Relaxed structures from a DFT study of these cases:
- the reaction Hf(NMe2)4 → Hf(NMe2)3* + NMe2* (Hf(NMe2)4 = tetrakis(dimethylamido)hafnium) on amorphous MoO3 with 4.1 OH per nm² (a model of molybdenum's native oxide)
- the reaction O-H* + Hf(NMe2)4 → O-Hf(NMe2)3* + HNMe2 (Hf(NMe2)4 = tetrakis(dimethylamido)hafnium) on amorphous MoO3 with 4.1 OH per nm² (a model of molybdenum's native oxide)
- tetrakis(dimethylamido)hafnium adsorbed on amorphous MoO3 with 4.1 OH per nm² (a model of molybdenum's native oxide)

They can include metastable forms and reference structures, such as a clean host or a free molecule. Learned potentials proposed many of the starting structures, and made any amorphous part.

A slab (C8H30HfMo24N4O75), relaxed in r2SCAN+rVV10 with the first 43 atoms held:
142
Lattice="13 0 0 -6.5 11.2583 0 0 0 35" pbc="T T F"
O -2.15 4.494 6
O -0.95 9.185 7.228
O 8.567 1.091 7.396
Mo -2.117 4.834 7.626
O -1.539 6.527 7.747
O 6.435 5.624 7.984
O 9.152 5.327 8.115
O -0.499 4.086 8.322
O 10.257 3.019 8.43
O 5.812 8.746 8.506
O 2.169 2.164 8.592
O 3.189 4.625 8.637
Mo -1.074 8.255 8.609
O 0.763 7.199 8.722
Mo 8.962 1.84 8.828
O 2.924 8.847 8.979
O 7.749 3.328 9.081
Mo 7.602 5.463 9.164
O -2.623 8.65 9.317
O 4.824 2.537 9.488
Mo 2.947 3.269 9.6
O 0.022 9.267 9.84
O 9.829 0.616 9.915
O -0.38 1.605 9.936
O 7.693 7.056 9.885
Mo 1.635 8.255 9.87
Mo -0.29 3.282 9.985
O -5.095 9.765 10.029
O 7.378 1.193 10.089
Mo 6.277 8.704 10.109
O -2.503 11.09 10.23
Mo 6.331 2.698 10.397
O 1.331 3.843 10.587
O 6.424 4.612 10.554
O -1.199 6.78 10.633
O 5.244 7.024 10.683
O 5.21 9.742 10.908
Mo -3.538 9.984 10.949
O 9.081 5.018 10.977
O -1.529 3.874 11.064
O 2.178 7.141 11.236
O 3.85 4.557 11.278
O 2.118 9.838 11.312
O 3.04 2.056 11.466
Mo 9.03 0.253 11.632
O 9.112 2.454 11.679
Mo 4.907 5.762 11.899
O 5.965 2.413 12.05
O -2.696 8.595 11.983
Mo 9.689 4.042 12.261
Mo -1.493 7.242 12.253
O 7.275 8.303 12.307
O -4.092 10.892 12.352
O 10.347 0.197 12.661
O 0.164 7.794 12.728
O 7.603 0.564 12.885
O 0.799 1.926 12.991
O -2.117 5.753 12.957
Mo 2.781 1.669 13.138
O 6.085 5.181 13.124
O 3.868 6.671 13.099
Mo 1.971 7.119 13.188
O 11.119 3.02 13.512
O 8.616 4.37 13.595
O 4.492 0.777 13.665
O 3.178 3.114 13.907
O 1.402 5.676 13.861
Mo 6.293 1.197 14.006
Mo 7.188 8.389 14.043
Mo -0.532 2.14 14.219
O 2.193 8.295 14.432
O -1.81 8.086 14.45
O 5.714 9.185 14.54
O 6.515 2.835 14.649
O 7.342 6.742 14.801
O -4.41 9.175 14.805
O 2.054 0.738 14.933
Mo 6.83 4.786 14.931
H 2.844 9.625 14.889
O 11.958 0.588 14.951
H -2.238 10.864 14.999
O 6.514 0.198 15.347
O 3.233 10.377 15.434
O 0.084 3.114 15.478
H 2.564 4.95 15.515
H -0.828 4.591 15.768
H 8.661 6.85 15.791
O -2.466 10.468 15.872
O 5.576 5.049 16.017
Mo -2.409 8.458 16.013
O -1.415 5.283 16.136
O 8.246 4.557 16.211
H 1.539 6.958 16.173
Mo 4.869 10.415 16.23
O -3.508 6.871 16.339
Mo -4.433 11.015 16.416
C 2.705 4.588 16.528
H 3.646 4.059 16.571
O 10.339 2.912 16.729
O 6.877 10.455 16.653
H 1.868 3.929 16.771
Mo 9.931 4.755 16.883
O 4.707 8.729 17.008
O -1.134 8.196 17.073
H 11.098 2.518 17.177
H 0.566 5.909 17.215
C 1.458 6.537 17.173
N 2.703 5.764 17.416
O -3.785 9.313 17.425
O 11.055 0.19 17.516
H 6.805 7.193 17.49
O 2.337 0.89 17.636
H -4.5 8.739 17.725
H 1.355 7.353 17.887
H 2.254 9.696 17.876
Hf 4.057 7.388 18.305
H 7.357 5.772 18.383
H 4.669 4.406 18.456
O 9.87 5.059 18.538
C 6.959 6.786 18.495
H 3.27 3.329 18.733
N 2.863 5.424 18.871
C 3.756 4.261 19.031
H 7.729 7.38 19.01
C 2.127 9.61 18.958
H 1.057 4.326 19.126
H 1.054 9.474 19.15
N 5.715 6.79 19.25
H 2.44 10.564 19.398
N 2.893 8.493 19.501
C 1.597 5.168 19.571
H 0.968 6.053 19.576
H 4.016 4.21 20.087
H 1.849 4.916 20.6
H 6.349 5.283 20.581
C 5.913 6.291 20.593
C 2.655 8.309 20.916
H 4.968 6.246 21.139
H 1.582 8.194 21.126
H 6.595 6.937 21.161
H 3.165 7.417 21.286
H 3.016 9.165 21.501

A slab (C8H30HfMo24N4O75), relaxed in r2SCAN+rVV10 with the first 43 atoms held:
142
Lattice="13 0 0 -6.5 11.2583 0 0 0 35" pbc="T T F"
O -2.15 4.494 6
O -0.95 9.185 7.228
O 8.567 1.091 7.396
Mo -2.117 4.834 7.626
O -1.539 6.527 7.747
O 6.435 5.624 7.984
O 9.152 5.327 8.115
O -0.499 4.086 8.322
O 10.257 3.019 8.43
O 5.812 8.746 8.506
O 2.169 2.164 8.592
O 3.189 4.625 8.637
Mo -1.074 8.255 8.609
O 0.763 7.199 8.722
Mo 8.962 1.84 8.828
O 2.924 8.847 8.979
O 7.749 3.328 9.081
Mo 7.602 5.463 9.164
O -2.623 8.65 9.317
O 4.824 2.537 9.488
Mo 2.947 3.269 9.6
O 0.022 9.267 9.84
O 9.829 0.616 9.915
O -0.38 1.605 9.936
O 7.693 7.056 9.885
Mo 1.635 8.255 9.87
Mo -0.29 3.282 9.985
O -5.095 9.765 10.029
O 7.378 1.193 10.089
Mo 6.277 8.704 10.109
O -2.503 11.09 10.23
Mo 6.331 2.698 10.397
O 1.331 3.843 10.587
O 6.424 4.612 10.554
O -1.199 6.78 10.633
O 5.244 7.024 10.683
O 5.21 9.742 10.908
Mo -3.538 9.984 10.949
O 9.081 5.018 10.977
O -1.529 3.874 11.064
O 2.178 7.141 11.236
O 3.85 4.557 11.278
O 2.118 9.838 11.312
O 3.05 2.05 11.44
Mo 9.029 0.251 11.625
O 9.081 2.452 11.698
Mo 4.907 5.762 11.891
O -2.705 8.596 11.998
O 5.967 2.424 12.051
Mo 9.669 4.04 12.278
Mo -1.505 7.233 12.252
O -4.089 10.895 12.348
O 7.155 8.283 12.406
O 10.332 0.196 12.666
O 0.149 7.751 12.772
O 7.561 0.516 12.857
O -2.137 5.753 12.944
O 0.857 2.019 13.005
Mo 2.782 1.706 13.125
O 6.106 5.148 13.103
O 3.904 6.687 13.086
Mo 1.975 7.116 13.209
O 11.097 3.085 13.494
O 4.537 0.743 13.625
O 8.603 4.398 13.609
O 3.304 3.12 13.863
O 1.483 5.669 13.918
Mo 6.29 1.157 13.991
Mo 7.104 8.382 14.137
Mo -0.507 2.276 14.226
O 2.208 8.315 14.417
O -1.879 8.013 14.508
O 6.578 2.809 14.627
O 5.726 9.323 14.694
O -4.428 9.081 14.833
O 2.155 0.779 14.904
Mo 6.728 4.739 14.911
O 7.123 6.733 14.898
H -2.237 10.739 14.946
O 11.995 0.759 14.954
H 2.88 9.553 15.007
O 6.556 0.177 15.341
O 3.351 10.344 15.42
O 0.082 3.295 15.457
H -0.901 4.724 15.777
O 5.334 4.865 15.806
O -2.467 10.386 15.833
O -1.644 5.324 16.013
H 8.441 6.843 15.965
Mo -2.559 8.376 16.031
O 8.078 4.586 16.237
H 2.509 6.222 16.242
Mo 4.921 10.473 16.32
O -3.689 6.886 16.428
Mo -4.351 11.136 16.441
O 10.268 2.871 16.679
O -6.072 10.75 16.695
Mo 9.865 4.54 16.829
H 2.659 7.79 17.049
H 10.72 1.469 17.189
H 1.139 4.48 17.231
C 2.528 6.718 17.22
O -1.305 8.122 17.185
O 4.934 9.114 17.311
O -3.85 9.39 17.438
H 1.691 11.088 17.363
O 10.961 0.534 17.492
H 5.787 0.201 17.629
O 2.549 1.007 17.614
H 3.419 6.351 17.751
H -4.597 8.892 17.787
N 1.311 6.452 17.96
C 1.118 5.03 18.179
H 2.473 9.79 18.301
C 1.677 10.539 18.315
O 9.89 4.88 18.483
N 0.397 9.929 18.545
C -0.668 10.895 18.573
H 0.152 4.832 18.653
H -1.638 10.419 18.731
H 1.91 4.607 18.817
Hf 0.174 7.866 18.839
H 8.422 0.005 19.109
H 5.989 0.371 19.378
H -2.815 8.633 19.491
H -3.448 7.01 19.834
H 2.993 6.788 19.931
N -1.361 7.224 20.034
C -2.699 7.757 20.13
N 1.474 8.105 20.498
H 3.568 8.327 20.608
H -1.864 5.28 20.683
C 2.788 7.551 20.679
H -0.144 5.708 20.834
C -1.164 6.093 20.915
H -2.926 8.061 21.163
H 0.136 9.431 21.415
C 1.154 9.057 21.531
H 1.84 9.92 21.508
H 2.892 7.103 21.68
H -1.318 6.385 21.965
H 1.249 8.604 22.529

A slab (C8H30HfMo24N4O75), relaxed in r2SCAN+rVV10 with the first 43 atoms held:
142
Lattice="13 0 0 -6.5 11.2583 0 0 0 35" pbc="T T F"
O -2.15 4.494 6
O -0.95 9.185 7.228
O 8.567 1.091 7.396
Mo -2.117 4.834 7.626
O -1.539 6.527 7.747
O 6.435 5.624 7.984
O 9.152 5.327 8.115
O -0.499 4.086 8.322
O 10.257 3.019 8.43
O 5.812 8.746 8.506
O 2.169 2.164 8.592
O 3.189 4.625 8.637
Mo -1.074 8.255 8.609
O 0.763 7.199 8.722
Mo 8.962 1.84 8.828
O 2.924 8.847 8.979
O 7.749 3.328 9.081
Mo 7.602 5.463 9.164
O -2.623 8.65 9.317
O 4.824 2.537 9.488
Mo 2.947 3.269 9.6
O 0.022 9.267 9.84
O 9.829 0.616 9.915
O -0.38 1.605 9.936
O 7.693 7.056 9.885
Mo 1.635 8.255 9.87
Mo -0.29 3.282 9.985
O -5.095 9.765 10.029
O 7.378 1.193 10.089
Mo 6.277 8.704 10.109
O -2.503 11.09 10.23
Mo 6.331 2.698 10.397
O 1.331 3.843 10.587
O 6.424 4.612 10.554
O -1.199 6.78 10.633
O 5.244 7.024 10.683
O 5.21 9.742 10.908
Mo -3.538 9.984 10.949
O 9.081 5.018 10.977
O -1.529 3.874 11.064
O 2.178 7.141 11.236
O 3.85 4.557 11.278
O 2.118 9.838 11.312
O 3.055 2.048 11.431
Mo 9.043 0.261 11.634
O 9.088 2.443 11.716
Mo 4.915 5.753 11.877
O 5.953 2.438 12.05
O -2.73 8.581 11.977
Mo 9.727 4.046 12.257
Mo -1.506 7.245 12.254
O -4.099 10.894 12.344
O 7.044 8.249 12.443
O 10.328 0.194 12.698
O 7.531 0.506 12.802
O 0.156 7.772 12.771
O -2.136 5.764 12.942
O 0.86 2.023 12.977
O 3.915 6.702 13.043
Mo 2.783 1.694 13.112
O 6.009 5.059 13.227
Mo 1.972 7.174 13.203
O 11.129 3.11 13.489
O 4.502 0.732 13.62
O 8.618 4.395 13.648
O 3.296 3.115 13.853
Mo 6.287 1.079 13.986
O 1.533 5.732 13.961
Mo -0.473 2.291 14.224
Mo 7.064 8.352 14.181
O -1.894 8.041 14.439
O 2.274 8.384 14.383
O 6.77 2.713 14.592
Mo 7.023 4.606 14.74
O -4.494 9.127 14.816
O 5.654 9.227 14.844
O 2.122 0.774 14.906
O 12.05 0.77 14.941
O 7.178 6.7 14.897
H -2.267 10.767 14.912
H 2.867 9.683 15.026
H 4.24 6.378 15.175
O 6.588 0.101 15.317
O 0.151 3.313 15.442
O 3.336 10.462 15.449
H -0.793 4.78 15.668
H 2.861 4.451 15.786
O -2.468 10.41 15.806
O -1.539 5.393 15.864
H 8.531 6.85 15.966
Mo -2.462 8.4 16.023
O 5.501 4.341 16.14
C 4.441 6.476 16.246
O 8.075 4.612 16.346
Mo 4.915 10.502 16.349
O -3.593 6.854 16.419
H 5.358 7.035 16.401
Mo -4.361 11.094 16.422
O 10.389 2.994 16.476
H 7.737 1.905 16.631
H 3.619 7.014 16.718
O -6.068 10.659 16.706
C 3.251 4.457 16.805
Mo 10.012 4.642 16.765
N 4.535 5.168 16.87
O -1.167 8.146 17.043
H 10.943 1.584 17.08
H 3.381 3.441 17.171
O -3.781 9.36 17.418
O 11.092 0.674 17.457
H 2.559 4.988 17.459
O 4.756 9.264 17.47
O 2.507 0.974 17.602
H 8.934 1.24 17.742
C 7.909 1.615 17.668
H -4.492 8.838 17.807
H 7.245 0.769 17.899
Hf 6.427 4.265 18.092
O -2.736 4.887 18.409
H 5.296 7.159 18.529
N 7.684 2.729 18.566
H 6.798 8.04 18.784
H 5.444 1.435 19.109
N 6.913 5.945 19.122
C 6.189 7.193 19.145
N 4.972 3.471 19.324
H 3.77 1.764 19.57
C 4.809 2.087 19.708
H 4.135 5.359 19.735
H 8.722 6.786 19.822
C 8.08 2.401 19.921
H 3.003 3.998 19.864
H 9.174 2.367 20.01
C 4.041 4.316 20.041
H 8.579 5.056 20.073
C 8.012 5.984 20.073
H 7.693 1.418 20.219
H 5.88 7.451 20.168
H 7.701 3.137 20.633
H 5.06 1.933 20.769
H 4.211 4.266 21.126
H 7.64 6.173 21.089

A slab (C8H30HfMo24N4O75), relaxed in r2SCAN+rVV10 with the first 43 atoms held:
142
Lattice="13 0 0 -6.5 11.2583 0 0 0 35" pbc="T T F"
O -2.15 4.494 6
O -0.95 9.185 7.228
O 8.567 1.091 7.396
Mo -2.117 4.834 7.626
O -1.539 6.527 7.747
O 6.435 5.624 7.984
O 9.152 5.327 8.115
O -0.499 4.086 8.322
O 10.257 3.019 8.43
O 5.812 8.746 8.506
O 2.169 2.164 8.592
O 3.189 4.625 8.637
Mo -1.074 8.255 8.609
O 0.763 7.199 8.722
Mo 8.962 1.84 8.828
O 2.924 8.847 8.979
O 7.749 3.328 9.081
Mo 7.602 5.463 9.164
O -2.623 8.65 9.317
O 4.824 2.537 9.488
Mo 2.947 3.269 9.6
O 0.022 9.267 9.84
O 9.829 0.616 9.915
O -0.38 1.605 9.936
O 7.693 7.056 9.885
Mo 1.635 8.255 9.87
Mo -0.29 3.282 9.985
O -5.095 9.765 10.029
O 7.378 1.193 10.089
Mo 6.277 8.704 10.109
O -2.503 11.09 10.23
Mo 6.331 2.698 10.397
O 1.331 3.843 10.587
O 6.424 4.612 10.554
O -1.199 6.78 10.633
O 5.244 7.024 10.683
O 5.21 9.742 10.908
Mo -3.538 9.984 10.949
O 9.081 5.018 10.977
O -1.529 3.874 11.064
O 2.178 7.141 11.236
O 3.85 4.557 11.278
O 2.118 9.838 11.312
O 3.019 2.058 11.432
Mo 9.035 0.249 11.625
O 9.09 2.444 11.691
Mo 4.901 5.767 11.894
O -2.71 8.583 11.992
O 5.999 2.454 12.059
Mo 9.678 4.036 12.27
Mo -1.513 7.223 12.261
O -4.1 10.897 12.339
O 7.154 8.277 12.389
O 10.333 0.185 12.671
O 0.151 7.75 12.759
O 7.567 0.512 12.878
O -2.13 5.719 12.927
O 0.832 1.949 13.037
Mo 2.758 1.701 13.116
O 6.12 5.157 13.092
O 3.895 6.675 13.09
Mo 1.952 7.101 13.21
O 4.562 0.813 13.46
O 11.086 3.05 13.506
O 8.606 4.376 13.606
Mo 6.253 1.167 13.942
O 3.255 3.126 13.863
O 1.47 5.643 13.901
Mo 7.147 8.367 14.124
Mo -0.544 2.203 14.243
O 2.202 8.277 14.435
O -1.862 7.898 14.496
O 6.57 2.806 14.613
O 5.738 9.246 14.714
O -4.424 9.151 14.758
O 2.311 0.739 14.921
O 11.963 0.674 14.943
Mo 6.773 4.742 14.891
O 7.243 6.703 14.885
H 2.907 9.448 15.114
O 6.374 0.153 15.318
O 0.062 3.179 15.501
O 3.39 10.213 15.559
H -1.48 10.701 15.73
O 5.361 4.902 15.762
H -0.861 4.569 15.864
H 8.55 6.78 15.962
O -2.324 10.236 15.987
H 2.612 4.091 16.146
O -1.581 5.202 16.088
H 3.272 6.501 16.075
Mo -2.398 8.245 16.098
O 8.062 4.523 16.241
O -3.593 6.753 16.448
Mo 5.001 10.397 16.362
Mo -4.232 11.006 16.403
O -5.976 10.707 16.619
O 10.244 2.805 16.681
H 4.91 2.391 16.896
Mo 9.872 4.481 16.85
H 1.81 6.737 17.041
H 6.664 2.152 17.057
C 2.89 6.543 17.106
O -1.1 7.933 17.099
H 10.784 1.386 17.22
C 2.423 4.192 17.223
H 1.341 4.329 17.352
O 5.12 9.057 17.372
O -3.85 9.188 17.368
O 11.077 0.477 17.531
O 2.669 0.821 17.634
C 5.718 2.216 17.61
H 3.376 7.379 17.609
H -4.615 8.66 17.628
H 2.692 3.244 17.702
N 3.158 5.301 17.785
H 5.553 1.235 18.082
O 9.853 4.782 18.51
N 5.771 3.273 18.585
H 7.001 7.83 18.919
H 7.856 3.181 18.952
H 7.575 6.151 19.074
Hf 4.577 4.814 19.163
C 6.899 3.133 19.487
C 6.954 6.92 19.538
H 4.743 8.422 19.631
H 3.145 2.28 19.75
N 5.585 6.48 19.66
H 6.864 2.178 20.03
H 6.91 3.937 20.236
H 3.664 7.156 20.219
C 4.71 7.498 20.219
H 7.395 7.171 20.513
C 2.924 2.764 20.703
H 1.831 2.832 20.805
N 3.543 4.07 20.792
H 4.973 7.738 21.259
H 3.286 2.101 21.503
C 3.278 4.707 22.058
H 3.778 5.673 22.125
H 2.201 4.864 22.211
H 3.632 4.085 22.893

A slab (C8H30HfMo24N4O75), relaxed in r2SCAN+rVV10 with the first 43 atoms held:
142
Lattice="13 0 0 -6.5 11.2583 0 0 0 35" pbc="T T F"
O -2.15 4.494 6
O -0.95 9.185 7.228
O 8.567 1.091 7.396
Mo -2.117 4.834 7.626
O -1.539 6.527 7.747
O 6.435 5.624 7.984
O 9.152 5.327 8.115
O -0.499 4.086 8.322
O 10.257 3.019 8.43
O 5.812 8.746 8.506
O 2.169 2.164 8.592
O 3.189 4.625 8.637
Mo -1.074 8.255 8.609
O 0.763 7.199 8.722
Mo 8.962 1.84 8.828
O 2.924 8.847 8.979
O 7.749 3.328 9.081
Mo 7.602 5.463 9.164
O -2.623 8.65 9.317
O 4.824 2.537 9.488
Mo 2.947 3.269 9.6
O 0.022 9.267 9.84
O 9.829 0.616 9.915
O -0.38 1.605 9.936
O 7.693 7.056 9.885
Mo 1.635 8.255 9.87
Mo -0.29 3.282 9.985
O -5.095 9.765 10.029
O 7.378 1.193 10.089
Mo 6.277 8.704 10.109
O -2.503 11.09 10.23
Mo 6.331 2.698 10.397
O 1.331 3.843 10.587
O 6.424 4.612 10.554
O -1.199 6.78 10.633
O 5.244 7.024 10.683
O 5.21 9.742 10.908
Mo -3.538 9.984 10.949
O 9.081 5.018 10.977
O -1.529 3.874 11.064
O 2.178 7.141 11.236
O 3.85 4.557 11.278
O 2.118 9.838 11.312
O 3.055 2.054 11.453
Mo 9.032 0.249 11.625
O 9.091 2.452 11.703
Mo 4.907 5.762 11.886
O -2.705 8.592 11.979
O 5.969 2.426 12.051
Mo 9.679 4.043 12.275
Mo -1.501 7.236 12.255
O 7.137 8.293 12.382
O -4.084 10.899 12.35
O 10.334 0.193 12.666
O 0.158 7.752 12.767
O 7.564 0.519 12.855
O -2.127 5.747 12.941
O 0.872 2.045 13.011
Mo 2.794 1.695 13.135
O 6.106 5.129 13.094
O 3.911 6.68 13.084
Mo 1.981 7.119 13.216
O 11.125 3.08 13.494
O 4.546 0.731 13.631
O 8.623 4.392 13.62
O 3.328 3.102 13.881
O 1.486 5.681 13.941
Mo 6.3 1.153 14
Mo 7.071 8.383 14.119
Mo -0.486 2.277 14.234
O -1.89 8.019 14.446
O 2.228 8.317 14.418
O 6.578 2.807 14.629
O 5.661 9.247 14.666
O -4.497 9.136 14.827
O 12.033 0.727 14.918
O 2.135 0.77 14.918
Mo 6.727 4.754 14.894
O 7.171 6.712 14.871
H 2.943 9.656 14.947
H -2.242 10.758 14.942
O 6.568 0.176 15.344
O 3.294 10.464 15.411
O 0.083 3.282 15.49
H -0.866 4.662 15.81
O 5.354 4.887 15.822
O -2.466 10.39 15.825
H 8.499 6.83 15.885
O -1.589 5.31 16.003
Mo -2.504 8.387 16.008
O 8.08 4.563 16.241
Mo 4.87 10.591 16.331
O -3.634 6.819 16.364
H 1.421 6.913 16.422
Mo -4.383 11.072 16.427
O 10.269 2.907 16.546
O -6.106 10.676 16.686
Mo 9.848 4.665 16.784
H 1.212 9.314 16.887
H 10.537 2.07 17.021
O -1.25 8.082 17.07
O 4.797 9.146 17.323
O 10.955 0.58 17.43
O -3.819 9.328 17.414
C 1.617 6.747 17.488
O 2.489 0.919 17.63
H 2.264 5.872 17.583
H 7.003 6.224 17.621
H -4.529 8.798 17.793
H 0.644 6.527 17.95
H 6.764 7.962 17.851
C 1.485 9.131 17.933
N 2.238 7.904 18.081
H 2.079 9.993 18.269
O 9.87 4.909 18.44
C 6.77 6.994 18.365
H 0.555 9.111 18.517
H 5.545 4.681 18.585
N 5.479 6.752 18.963
H 7.584 6.972 19.108
Hf 3.994 8.168 19.107
C 5.357 5.38 19.41
H 12.443 0.151 19.565
H 6.561 9.751 19.569
H 4.357 5.19 19.804
H 1.62 6.284 20.071
N 4.532 9.921 20.075
C 5.879 10.439 20.076
H 6.079 5.152 20.208
H 10.087 0.54 20.257
H 2.586 10.392 20.688
C 3.597 10.804 20.725
N 3.198 7.385 20.906
C 2.047 6.526 21.041
H 6.25 10.582 21.102
H 2.31 5.59 21.557
H 1.261 7.003 21.647
H 3.856 10.945 21.786
H 4.709 8.229 22.087
C 3.797 7.642 22.194
H 4.036 6.701 22.711
H 3.111 8.197 22.853

A slab (C8H30HfMo24N4O75), relaxed in r2SCAN+rVV10 with the first 43 atoms held:
142
Lattice="13 0 0 -6.5 11.2583 0 0 0 35" pbc="T T F"
O -2.15 4.494 6
O -0.95 9.185 7.228
O 8.567 1.091 7.396
Mo -2.117 4.834 7.626
O -1.539 6.527 7.747
O 6.435 5.624 7.984
O 9.152 5.327 8.115
O -0.499 4.086 8.322
O 10.257 3.019 8.43
O 5.812 8.746 8.506
O 2.169 2.164 8.592
O 3.189 4.625 8.637
Mo -1.074 8.255 8.609
O 0.763 7.199 8.722
Mo 8.962 1.84 8.828
O 2.924 8.847 8.979
O 7.749 3.328 9.081
Mo 7.602 5.463 9.164
O -2.623 8.65 9.317
O 4.824 2.537 9.488
Mo 2.947 3.269 9.6
O 0.022 9.267 9.84
O 9.829 0.616 9.915
O -0.38 1.605 9.936
O 7.693 7.056 9.885
Mo 1.635 8.255 9.87
Mo -0.29 3.282 9.985
O -5.095 9.765 10.029
O 7.378 1.193 10.089
Mo 6.277 8.704 10.109
O -2.503 11.09 10.23
Mo 6.331 2.698 10.397
O 1.331 3.843 10.587
O 6.424 4.612 10.554
O -1.199 6.78 10.633
O 5.244 7.024 10.683
O 5.21 9.742 10.908
Mo -3.538 9.984 10.949
O 9.081 5.018 10.977
O -1.529 3.874 11.064
O 2.178 7.141 11.236
O 3.85 4.557 11.278
O 2.118 9.838 11.312
O 3.034 2.029 11.417
Mo 9.018 0.255 11.616
O 9.061 2.45 11.697
Mo 4.93 5.741 11.896
O 5.936 2.428 12.043
O -2.71 8.593 11.966
Mo 9.651 4.041 12.289
Mo -1.501 7.238 12.256
O 7.149 8.301 12.344
O -4.089 10.902 12.353
O 10.315 0.212 12.664
O 7.517 0.52 12.818
O 0.175 7.718 12.761
O 0.811 1.998 12.948
O -2.15 5.77 12.952
Mo 2.715 1.685 13.09
O 3.905 6.66 13.064
O 6.045 5.083 13.188
Mo 1.952 6.998 13.198
O 11.091 3.085 13.503
O 4.526 0.765 13.614
O 8.592 4.378 13.618
O 1.452 5.475 13.712
O 3.235 3.115 13.816
Mo 6.269 1.201 13.947
Mo 7.124 8.373 14.082
Mo -0.537 2.216 14.204
O -1.815 8.13 14.4
O 6.535 2.89 14.547
O 2.153 8.031 14.562
O -4.477 9.194 14.746
O 5.67 9.183 14.681
O 7.322 6.718 14.771
O 11.947 0.675 14.857
O 2.096 0.792 14.897
H -2.268 10.836 14.905
H 2.799 9.37 15.01
Mo 6.594 4.758 15.079
O 6.585 0.26 15.307
O 3.276 10.22 15.273
O 0.073 3.167 15.483
O 5.2 5.638 15.67
H 8.673 6.865 15.718
H 4.013 3.371 15.811
H -0.788 4.619 15.794
O -2.472 10.472 15.795
O -1.472 5.299 16
Mo -2.397 8.462 15.984
H 4.863 1.863 16.201
O 8.058 4.758 16.189
H 1.316 6.123 16.216
Mo 4.821 10.371 16.212
H 2.197 4.592 16.257
O -3.495 6.89 16.26
Mo -4.431 11.063 16.393
O 10.194 2.972 16.53
C 4.622 2.868 16.561
O 6.857 10.617 16.616
Mo 9.931 4.659 16.72
H 7.311 2.129 16.911
N 5.824 3.645 16.887
C 1.81 5.402 16.879
H 10.667 1.421 17.022
O -1.11 8.192 17.013
H 7.081 7.097 17.218
O 10.863 0.497 17.326
O 4.753 9.075 17.271
O -3.774 9.356 17.354
H 4.024 2.715 17.468
H 1.03 4.984 17.534
O 2.381 0.912 17.617
C 6.78 2.797 17.596
N 2.854 6.04 17.647
H 1.95 7.942 17.687
H -4.444 8.814 17.786
Hf 4.746 5.363 17.893
H 7.507 3.399 18.14
H 6.239 2.176 18.315
C 7.016 7.348 18.279
H 6.863 8.44 18.345
O 9.938 4.937 18.381
C 2.349 7.187 18.377
H 7.977 7.082 18.748
N 5.912 6.663 18.901
H 3.139 7.654 18.969
H 1.53 6.895 19.05
H 2.285 3.887 19.156
N 4.332 4.185 19.529
H 3.099 2.51 19.913
C 3.05 3.608 19.88
H 6.313 4.241 20.239
C 5.697 7.121 20.259
H 5.468 8.196 20.279
H 5.467 2.709 20.536
C 5.346 3.802 20.49
H 4.864 6.586 20.716
H 2.723 3.948 20.873
H 6.59 6.96 20.88
H 5.076 4.133 21.503
